Relaxed structures from a DFT study of RuCp2 adsorbed on α-cristobalite SiO2(101) with 2.4 OSiMe3 and 2.4 OH per nm²

They can include metastable forms and reference structures, such as a clean host or a free molecule. Learned potentials proposed many of the starting structures, and made any amorphous part.

A slab (C22H58O64RuSi36), relaxed in r2SCAN+rVV10 with the first 40 atoms held:
181
Lattice="12.8567 0 0 -2.0524 12.6918 0 0 0 33" pbc="T T F"
H 7.08 2.814 5
H 3.353 5.987 5
H -0.375 9.16 5
H 8.755 12.333 5
H 1.73 0.184 5.474
H 10.859 3.357 5.474
H 7.132 6.53 5.474
H 3.405 9.703 5.474
O 5.86 1.102 6.332
O 2.133 4.275 6.332
O 11.262 7.448 6.332
O 7.535 10.621 6.332
Si 6.589 2.542 6.355
Si 2.862 5.715 6.355
Si -0.866 8.888 6.355
Si 8.264 12.061 6.355
Si 2.254 0.294 6.843
O 9.267 0.518 6.773
Si 11.383 3.467 6.843
O 5.539 3.691 6.773
Si 7.656 6.64 6.843
O 1.812 6.864 6.773
Si 3.929 9.813 6.843
O 10.941 10.037 6.773
O 0 2.816 6.898
O 9.129 5.989 6.898
O 5.402 9.162 6.898
O 1.675 12.335 6.898
Si 5.232 0.017 7.345
O 2.383 1.84 7.29
Si 1.505 3.19 7.345
O 11.512 5.013 7.29
Si 10.634 6.363 7.345
O 7.785 8.186 7.29
Si 6.907 9.536 7.345
O 4.058 11.358 7.29
O 7.806 2.577 7.414
O 4.078 5.75 7.414
O 0.351 8.923 7.414
O 9.48 12.096 7.414
Si 9.104 1.723 7.833
Si 5.377 4.891 7.848
Si 1.648 8.068 7.841
O 10.411 2.671 7.866
O 6.681 5.845 7.866
O 2.957 9.015 7.866
Si 10.778 11.235 7.853
O -0.774 12.19 7.865
O 5.278 0.638 8.834
O 1.531 3.804 8.847
O 10.68 6.999 8.829
O 6.928 10.147 8.85
O 8.879 1.122 9.306
O 5.188 4.296 9.338
O 1.425 7.487 9.326
O 10.587 10.64 9.342
O 9.61 5.065 10.213
O 2.139 11.404 10.244
Si 4.847 0.188 10.321
O 0.499 1.884 10.288
Si 10.252 6.547 10.317
O 5.875 8.226 10.275
Si 6.511 9.71 10.35
Si 1.129 3.369 10.352
O 11.104 0.577 10.632
Si 9.608 1.16 10.741
O 3.626 6.934 10.668
O 7.376 3.774 10.754
Si 5.862 4.325 10.807
Si 2.13 7.524 10.776
O -0.1 10.104 10.773
Si -1.611 10.67 10.822
O 3.737 1.212 10.887
O 9.141 7.563 10.898
O 0.025 4.378 10.968
O 5.406 10.718 10.968
O 6.127 0.244 11.298
Si 12.555 0.883 11.28
O 9.695 2.669 11.322
O 2.416 3.427 11.325
Si 8.884 4.065 11.262
O 11.533 6.591 11.293
Si 5.091 7.227 11.28
O 7.783 9.755 11.339
Si 1.395 10.423 11.302
O 5.902 5.835 11.4
O 2.208 9.026 11.379
O -1.549 12.182 11.402
O 8.743 0.237 11.729
O 4.998 3.381 11.786
O 1.274 6.594 11.769
O 10.363 9.742 11.801
Si 3.639 2.507 11.851
Si -0.085 5.725 11.862
Si 9.015 8.853 11.872
Si 5.325 12.075 11.852
O 12.446 1.496 12.778
O 8.951 4.67 12.764
O 5.021 7.833 12.785
O 1.423 11.059 12.795
H 12.067 2.373 12.885
H 4.618 8.699 12.904
H 1.078 11.949 12.92
H 8.456 5.472 12.956
O 3.385 1.986 13.35
O -0.307 5.355 13.41
O 8.765 8.351 13.37
O 5.141 11.745 13.414
H 7.579 2.183 13.518
H -0.062 8.439 13.588
H 11.089 8.113 13.9
H 5.935 1.766 14.002
H 6.693 6.13 14.036
H 6.427 9.889 14.108
H 9.886 0.677 14.22
H 3.722 4.989 14.221
C 6.978 1.75 14.322
C -0.768 8.039 14.323
H 0.882 3.532 14.436
H 5.159 4.048 14.609
Si 7.558 0.026 14.726
H 2.136 6.8 14.73
Si -0.278 6.306 14.784
Si 7.992 8.097 14.814
Si 3.164 2.648 14.864
C 4.126 4.242 14.908
C 7.343 6.356 14.886
C 9.4 0.103 15.012
H 0.843 1.879 15.049
H 8.115 5.588 14.97
C 6.584 9.294 15.007
C 1.341 2.847 15.149
H 7.826 11.817 15.052
H 7.085 2.405 15.19
H -0.723 8.696 15.195
H 5.648 8.778 15.228
C 1.443 6.413 15.482
H 10.414 5.395 15.556
H 1.83 5.462 15.842
H 6.72 6.277 15.783
H 6.788 9.985 15.826
H 3.461 0.437 15.936
H 4.147 4.679 15.911
H 3.547 11.832 15.933
H 9.603 0.613 15.959
C 11.425 5.45 15.967
C 3.809 1.453 16.134
H 11.765 4.424 16.13
H 4.897 1.435 16.186
H 1.149 3.223 16.158
H 10.047 7.714 16.183
C 9.2 8.397 16.198
H 9.588 9.418 16.162
C 4.597 11.998 16.181
H 1.447 7.118 16.319
H 4.389 6.997 16.438
H 5.016 11.041 16.49
H 6.569 4.027 16.592
H 11.378 5.946 16.939
H 4.636 12.674 17.04
H 3.432 1.738 17.121
H 8.683 8.269 17.154
C 4.503 7.096 17.507
C 6.727 4.202 17.644
H 8.476 5.601 17.665
H 6.222 8.517 17.714
C 7.731 5.044 18.212
C 5.472 7.9 18.183
H 2.868 5.791 18.305
C 3.694 6.458 18.496
H 5.133 2.959 18.605
C 5.96 3.642 18.711
Ru 5.762 5.813 18.752
C 7.584 5.006 19.632
C 5.261 7.76 19.588
C 4.162 6.869 19.782
C 6.49 4.141 19.941
H 8.195 5.536 20.347
H 5.828 8.247 20.366
H 3.754 6.562 20.733
H 6.13 3.903 20.93

A slab (C22H58O64RuSi36), relaxed in r2SCAN+rVV10 with the first 40 atoms held:
181
Lattice="12.8567 0 0 -2.0524 12.6918 0 0 0 33" pbc="T T F"
H 7.08 2.814 5
H 3.353 5.987 5
H -0.375 9.16 5
H 8.755 12.333 5
H 1.73 0.184 5.474
H 10.859 3.357 5.474
H 7.132 6.53 5.474
H 3.405 9.703 5.474
O 5.86 1.102 6.332
O 2.133 4.275 6.332
O 11.262 7.448 6.332
O 7.535 10.621 6.332
Si 6.589 2.542 6.355
Si 2.862 5.715 6.355
Si -0.866 8.888 6.355
Si 8.264 12.061 6.355
Si 2.254 0.294 6.843
O 9.267 0.518 6.773
Si 11.383 3.467 6.843
O 5.539 3.691 6.773
Si 7.656 6.64 6.843
O 1.812 6.864 6.773
Si 3.929 9.813 6.843
O 10.941 10.037 6.773
O 0 2.816 6.898
O 9.129 5.989 6.898
O 5.402 9.162 6.898
O 1.675 12.335 6.898
Si 5.232 0.017 7.345
O 2.383 1.84 7.29
Si 1.505 3.19 7.345
O 11.512 5.013 7.29
Si 10.634 6.363 7.345
O 7.785 8.186 7.29
Si 6.907 9.536 7.345
O 4.058 11.358 7.29
O 7.806 2.577 7.414
O 4.078 5.75 7.414
O 0.351 8.923 7.414
O 9.48 12.096 7.414
Si 9.105 1.723 7.833
Si 5.377 4.892 7.847
Si 1.647 8.069 7.838
O 10.411 2.672 7.866
O 6.682 5.845 7.866
O 2.957 9.014 7.866
Si 10.777 11.234 7.856
O -0.774 12.189 7.865
O 5.282 0.628 8.837
O 1.541 3.801 8.847
O 10.668 6.996 8.832
O 6.933 10.153 8.848
O 8.884 1.123 9.307
O 5.188 4.3 9.337
O 1.404 7.492 9.322
O 10.586 10.642 9.349
O 9.59 5.071 10.226
O 5.856 8.23 10.241
Si 4.827 0.187 10.319
O 0.48 1.881 10.275
Si 1.115 3.365 10.344
Si 10.237 6.552 10.322
Si 6.496 9.712 10.342
O 2.098 11.411 10.251
O 3.605 6.939 10.646
O 11.091 0.578 10.668
Si 9.594 1.164 10.752
O 7.359 3.791 10.788
Si 5.845 4.343 10.813
Si 2.109 7.526 10.77
O -0.125 10.092 10.809
Si -1.632 10.672 10.838
O 3.724 1.234 10.856
O 0.005 4.382 10.932
O 9.133 7.574 10.904
O 5.384 10.721 10.947
O 6.092 0.231 11.316
Si 12.552 0.89 11.29
O 9.679 2.674 11.328
O 2.385 3.423 11.341
Si 8.873 4.072 11.282
O 11.52 6.593 11.296
Si 5.066 7.249 11.256
Si 1.375 10.422 11.317
O 5.877 5.858 11.394
O 2.193 9.026 11.381
O 7.752 9.747 11.352
O -1.556 12.186 11.411
O 8.711 0.242 11.723
Si 3.625 2.512 11.84
O 4.971 3.405 11.787
Si -0.097 5.716 11.845
O 1.26 6.59 11.76
O 10.327 9.761 11.823
Si 5.303 12.066 11.849
Si 8.988 8.854 11.89
O 4.981 7.893 12.747
O 12.482 1.513 12.785
O 8.959 4.671 12.786
H 4.486 8.713 12.843
O 1.422 11.048 12.814
H 12.118 2.396 12.904
H 1.146 11.961 12.944
H 8.401 5.421 13.013
O 3.4 1.958 13.332
O -0.303 5.312 13.385
O 8.734 8.346 13.389
O 5.139 11.73 13.413
H 7.491 2.2 13.463
H -0.249 8.376 13.562
H 6.561 6.165 13.71
H 10.951 7.887 13.906
H 5.889 1.713 14.011
H 9.829 1.08 14.3
C 6.942 1.744 14.291
H 1.055 3.699 14.348
H 3.891 4.918 14.25
C -0.901 7.93 14.321
H 6.175 9.687 14.319
H 7.931 12.024 14.356
H 2.122 6.907 14.566
Si 7.618 0.051 14.68
H 5.275 3.948 14.743
C 7.051 6.346 14.667
C 9.475 0.182 14.814
Si -0.249 6.248 14.77
Si 7.929 7.987 14.797
Si 3.2 2.61 14.854
H 7.707 5.505 14.909
H -1.072 12.478 14.941
H 0.793 2.073 14.963
C 4.228 4.158 14.961
C 1.4 2.97 15.081
H 10.132 10.393 15.121
H 7.051 2.41 15.153
H -0.919 8.618 15.169
C 6.744 9.355 15.186
H 6.251 6.336 15.412
C 1.503 6.476 15.358
H 10.609 5.056 15.592
H 7.278 10.218 15.588
H 1.973 5.553 15.689
C -1.686 12.245 15.797
H 9.812 0.241 15.852
H 3.252 0.377 15.916
H 6.033 9.017 15.945
C 10.286 11.132 15.894
H 4.173 4.6 15.96
C 11.601 5.272 15.996
H 3.744 11.735 16.01
H 4.823 1.177 16.068
C 3.746 1.337 16.09
H 1.218 3.378 16.078
H 9.748 6.923 16.076
H 12.088 4.311 16.172
H 1.514 7.175 16.199
C 9.124 7.803 16.209
H 1.194 9.698 16.168
C 4.774 12.036 16.211
H 9.78 8.654 16.384
H 5.313 11.162 16.577
H 6.811 0.086 17.014
C 0.268 0.303 17.01
H 11.484 5.769 16.961
H 3.476 1.656 17.101
H 8.535 7.644 17.119
C 0.754 9.846 17.144
H 0.815 1.201 17.248
C 9.637 11.192 17.167
H -0.645 8.102 17.359
H 8.904 10.494 17.543
Ru -1.074 10.99 17.481
C -0.22 9.005 17.769
H 1.735 11.727 17.857
C 10.121 12.346 17.854
C 1.038 10.924 18.037
H 9.823 12.669 18.839
C -0.539 9.567 19.042
C 0.238 10.753 19.207
H -1.242 9.163 19.754
H 0.225 11.406 20.066

A slab (C22H58O64RuSi36), relaxed in r2SCAN+rVV10 with the first 40 atoms held:
181
Lattice="12.8567 0 0 -2.0524 12.6918 0 0 0 33" pbc="T T F"
H 7.08 2.814 5
H 3.353 5.987 5
H -0.375 9.16 5
H 8.755 12.333 5
H 1.73 0.184 5.474
H 10.859 3.357 5.474
H 7.132 6.53 5.474
H 3.405 9.703 5.474
O 5.86 1.102 6.332
O 2.133 4.275 6.332
O 11.262 7.448 6.332
O 7.535 10.621 6.332
Si 6.589 2.542 6.355
Si 2.862 5.715 6.355
Si -0.866 8.888 6.355
Si 8.264 12.061 6.355
Si 2.254 0.294 6.843
O 9.267 0.518 6.773
Si 11.383 3.467 6.843
O 5.539 3.691 6.773
Si 7.656 6.64 6.843
O 1.812 6.864 6.773
Si 3.929 9.813 6.843
O 10.941 10.037 6.773
O 0 2.816 6.898
O 9.129 5.989 6.898
O 5.402 9.162 6.898
O 1.675 12.335 6.898
Si 5.232 0.017 7.345
O 2.383 1.84 7.29
Si 1.505 3.19 7.345
O 11.512 5.013 7.29
Si 10.634 6.363 7.345
O 7.785 8.186 7.29
Si 6.907 9.536 7.345
O 4.058 11.358 7.29
O 7.806 2.577 7.414
O 4.078 5.75 7.414
O 0.351 8.923 7.414
O 9.48 12.096 7.414
Si 9.104 1.722 7.833
Si 5.377 4.892 7.847
Si 1.649 8.069 7.839
O 10.411 2.671 7.866
O 6.681 5.845 7.866
O 2.957 9.016 7.866
Si 10.778 11.234 7.855
O -0.774 12.19 7.866
O 5.277 0.627 8.839
O 10.682 7.003 8.826
O 6.93 10.152 8.846
O 1.523 3.798 8.85
O 8.88 1.122 9.307
O 5.184 4.297 9.335
O 1.43 7.488 9.324
O 10.585 10.641 9.346
O 9.552 5.096 10.199
Si 4.806 0.211 10.325
O 0.449 1.907 10.308
Si 10.213 6.57 10.307
O 5.813 8.263 10.262
Si 6.472 9.737 10.339
O 2.066 11.44 10.262
Si 1.093 3.388 10.355
O 11.073 0.569 10.683
O 3.602 6.927 10.717
Si 9.584 1.18 10.754
O 7.351 3.762 10.777
Si 5.847 4.344 10.808
Si 2.112 7.54 10.784
O -0.138 10.087 10.825
Si -1.642 10.676 10.839
O 3.71 1.272 10.85
O -0.01 4.416 10.942
O 9.106 7.61 10.85
O 5.375 10.776 10.918
O 6.062 0.257 11.336
Si 12.533 0.89 11.305
O 9.694 2.699 11.305
O 2.366 3.454 11.346
Si 8.862 4.082 11.259
O 11.473 6.604 11.311
Si 5.08 7.244 11.285
Si 1.363 10.434 11.324
O 5.915 5.863 11.372
O 2.201 9.05 11.368
O 7.721 9.773 11.357
O -1.559 12.193 11.402
O 8.683 0.297 11.745
Si 3.607 2.542 11.844
O 4.955 3.435 11.794
O 1.222 6.636 11.767
O 10.298 9.776 11.817
Si 5.285 12.099 11.85
Si -0.125 5.749 11.856
Si 8.96 8.867 11.864
O 12.446 1.484 12.813
O 8.941 4.691 12.759
O 5.051 7.84 12.794
O 1.408 11.053 12.824
H 12.075 2.363 12.939
H 4.639 8.698 12.939
H 8.452 5.497 12.951
H 1.075 11.946 12.961
O 3.372 1.998 13.339
O 8.692 8.307 13.34
O -0.324 5.372 13.406
O 5.128 11.713 13.402
H -0.097 8.452 13.47
H 7.655 2.177 13.66
H 11.069 8.088 13.812
H 5.975 1.741 13.971
H 3.853 4.964 14.189
H 6.717 6.048 14.197
C -0.784 8.068 14.23
H 9.883 0.521 14.271
H 6.372 9.863 14.261
C 6.984 1.705 14.383
H 0.939 3.643 14.37
H 2.173 6.858 14.582
H 5.23 3.997 14.713
Si 5.476 12.65 14.746
Si -0.242 6.366 14.751
Si 8.006 8.071 14.831
Si 3.165 2.666 14.853
C 4.183 4.225 14.924
H 0.806 2.018 15.043
H 8.228 5.563 15.011
C 7.429 6.307 14.987
C 1.353 2.961 15.114
H -0.757 8.771 15.065
C 6.549 9.193 15.102
H 7.753 11.681 15.14
C 7.312 12.676 15.069
H 7.005 2.319 15.288
H 5.638 8.613 15.26
C 1.502 6.525 15.378
H 10.497 5.454 15.658
H 1.901 5.603 15.796
H 4.133 4.696 15.908
H 6.882 6.218 15.93
H 3.474 11.733 15.852
H 3.181 0.494 16.033
H 9.576 0.506 16.007
H 4.807 1.197 15.993
C 11.527 5.534 16.012
H 9.741 9.431 15.967
H 6.715 9.807 15.988
H 10.61 12.688 16.036
C 3.749 1.426 16.105
H 1.165 3.386 16.103
H 10.097 7.714 16.124
C 9.292 8.447 16.121
H 0.662 10.406 16.101
C 4.512 11.897 16.149
H 11.89 4.518 16.186
H 1.522 7.287 16.163
H 4.92 10.932 16.447
H 11.524 6.053 16.973
H 4.514 12.547 17.028
H 3.599 1.813 17.117
H 8.834 8.441 17.114
C 10.592 12.651 17.115
C 0.53 10.309 17.169
H -0.974 8.655 17.36
H 9.108 11.028 17.534
H 1.233 1.561 17.714
C -0.328 9.378 17.834
C 9.794 11.772 17.908
C 0.538 0.79 18.004
H 1.916 11.865 17.988
C 1.197 11.081 18.17
Ru -0.955 11.403 18.339
C -0.19 9.575 19.242
C 0.204 0.422 19.344
C 10.05 12.056 19.284
C 0.752 10.629 19.449
H -0.705 9.023 20.012
H 9.597 11.561 20.129
H 0.602 0.868 20.242
H 1.074 11.013 20.404

A slab (C22H58O64RuSi36), relaxed in r2SCAN+rVV10 with the first 40 atoms held:
181
Lattice="12.8567 0 0 -2.0524 12.6918 0 0 0 33" pbc="T T F"
H 7.08 2.814 5
H 3.353 5.987 5
H -0.375 9.16 5
H 8.755 12.333 5
H 1.73 0.184 5.474
H 10.859 3.357 5.474
H 7.132 6.53 5.474
H 3.405 9.703 5.474
O 5.86 1.102 6.332
O 2.133 4.275 6.332
O 11.262 7.448 6.332
O 7.535 10.621 6.332
Si 6.589 2.542 6.355
Si 2.862 5.715 6.355
Si -0.866 8.888 6.355
Si 8.264 12.061 6.355
Si 2.254 0.294 6.843
O 9.267 0.518 6.773
Si 11.383 3.467 6.843
O 5.539 3.691 6.773
Si 7.656 6.64 6.843
O 1.812 6.864 6.773
Si 3.929 9.813 6.843
O 10.941 10.037 6.773
O 0 2.816 6.898
O 9.129 5.989 6.898
O 5.402 9.162 6.898
O 1.675 12.335 6.898
Si 5.232 0.017 7.345
O 2.383 1.84 7.29
Si 1.505 3.19 7.345
O 11.512 5.013 7.29
Si 10.634 6.363 7.345
O 7.785 8.186 7.29
Si 6.907 9.536 7.345
O 4.058 11.358 7.29
O 7.806 2.577 7.414
O 4.078 5.75 7.414
O 0.351 8.923 7.414
O 9.48 12.096 7.414
Si 9.103 1.722 7.835
Si 5.377 4.891 7.848
Si 1.649 8.069 7.839
O 10.41 2.671 7.867
O 6.682 5.844 7.866
O 2.957 9.016 7.865
Si 10.778 11.235 7.853
O -0.774 12.19 7.865
O 5.277 0.637 8.835
O 1.526 3.803 8.848
O 10.669 6.998 8.83
O 6.945 10.151 8.845
O 8.878 1.12 9.309
O 5.18 4.297 9.335
O 1.432 7.487 9.325
O 10.586 10.641 9.344
O 9.597 5.077 10.236
O 2.109 11.415 10.236
Si 4.832 0.193 10.321
O 0.473 1.896 10.295
Si 10.242 6.559 10.323
O 5.877 8.227 10.255
Si 6.51 9.713 10.337
Si 1.115 3.377 10.354
O 11.089 0.57 10.653
O 7.367 3.764 10.743
O 3.634 6.941 10.678
Si 9.594 1.16 10.751
Si 5.856 4.327 10.803
Si 2.137 7.532 10.774
O -0.114 10.097 10.791
Si -1.62 10.676 10.827
O 3.728 1.226 10.884
O 9.136 7.58 10.905
O 5.395 10.729 10.92
O 0.016 4.393 10.967
O 6.105 0.235 11.31
Si 12.544 0.886 11.289
O 9.686 2.672 11.326
O 2.401 3.433 11.329
Si 8.868 4.063 11.268
O 11.53 6.61 11.29
Si 5.106 7.233 11.275
O 7.764 9.764 11.348
Si 1.386 10.428 11.302
O 5.912 5.838 11.391
O 2.21 9.037 11.371
O -1.548 12.191 11.398
O 8.718 0.246 11.738
O 4.986 3.394 11.786
O 1.277 6.604 11.762
O 10.342 9.764 11.811
Si 5.311 12.061 11.838
Si 3.628 2.518 11.852
Si -0.087 5.743 11.856
Si 8.999 8.867 11.882
O 12.44 1.49 12.791
O 8.906 4.653 12.778
O 5.058 7.847 12.777
O 1.425 11.065 12.795
H 12.06 2.367 12.902
H 4.684 8.725 12.901
H 1.058 11.946 12.925
H 8.429 5.468 12.959
O 3.378 1.999 13.352
O -0.306 5.393 13.409
O 8.74 8.364 13.379
O 5.135 11.665 13.385
H 0.035 8.482 13.491
H 7.526 2.108 13.615
H 5.843 1.642 13.866
H 11.187 8.202 13.852
H 3.844 4.961 14.199
C 6.833 1.642 14.323
H 6.812 6.105 14.311
C -0.66 8.118 14.253
H 6.443 9.938 14.337
H 9.783 0.399 14.361
H 0.902 3.598 14.408
H 2.238 6.769 14.623
H 5.22 3.992 14.725
Si 5.347 12.611 14.748
Si -0.2 6.386 14.751
Si 3.163 2.661 14.87
C 4.174 4.225 14.936
Si 8.078 8.144 14.881
H 0.835 1.942 15.012
H 8.383 5.646 15.012
C 1.34 2.904 15.127
C 7.566 6.365 15.062
H 5.667 8.582 15.147
H -0.579 8.799 15.104
C 6.567 9.198 15.127
C 9.202 0.03 15.211
H 6.798 2.283 15.206
C 1.54 6.455 15.403
H 7.585 11.775 15.531
H 10.478 5.643 15.648
H 3.278 11.683 15.69
H 1.887 5.507 15.809
H 4.13 4.699 15.919
H 3.301 0.456 15.983
H 9.321 0.75 16.029
C 11.513 5.613 15.995
H 7.088 6.23 16.037
H 9.664 9.661 16.015
C 4.304 11.785 16.05
C 3.743 1.442 16.146
H 1.137 3.274 16.135
H 8.615 3.526 16.143
H 11.771 4.561 16.144
H 10.229 7.997 16.149
H 6.635 9.729 16.078
H 4.825 1.333 16.166
H 1.588 7.201 16.203
C 9.342 8.627 16.161
H 4.681 10.782 16.254
H 11.722 1.751 16.662
H 11.561 6.108 16.967
H 4.276 12.331 16.994
H 3.423 1.781 17.136
C 8.43 3.519 17.207
H 8.891 8.557 17.155
H 7.313 1.601 17.525
C 11.55 1.77 17.728
C 7.744 2.499 17.938
H 9.362 5.435 17.892
C 8.827 4.53 18.135
H 8.395 12.548 18.093
H -0.36 3.698 18.367
C 10.874 0.766 18.487
C 11.962 2.799 18.63
Ru 9.79 2.648 18.667
C 7.722 2.878 19.315
C 8.391 4.134 19.436
C 10.868 1.173 19.856
C 11.54 2.43 19.945
H 7.272 2.317 20.119
H 8.54 4.688 20.35
H 10.436 0.625 20.678
H 11.705 3 20.846
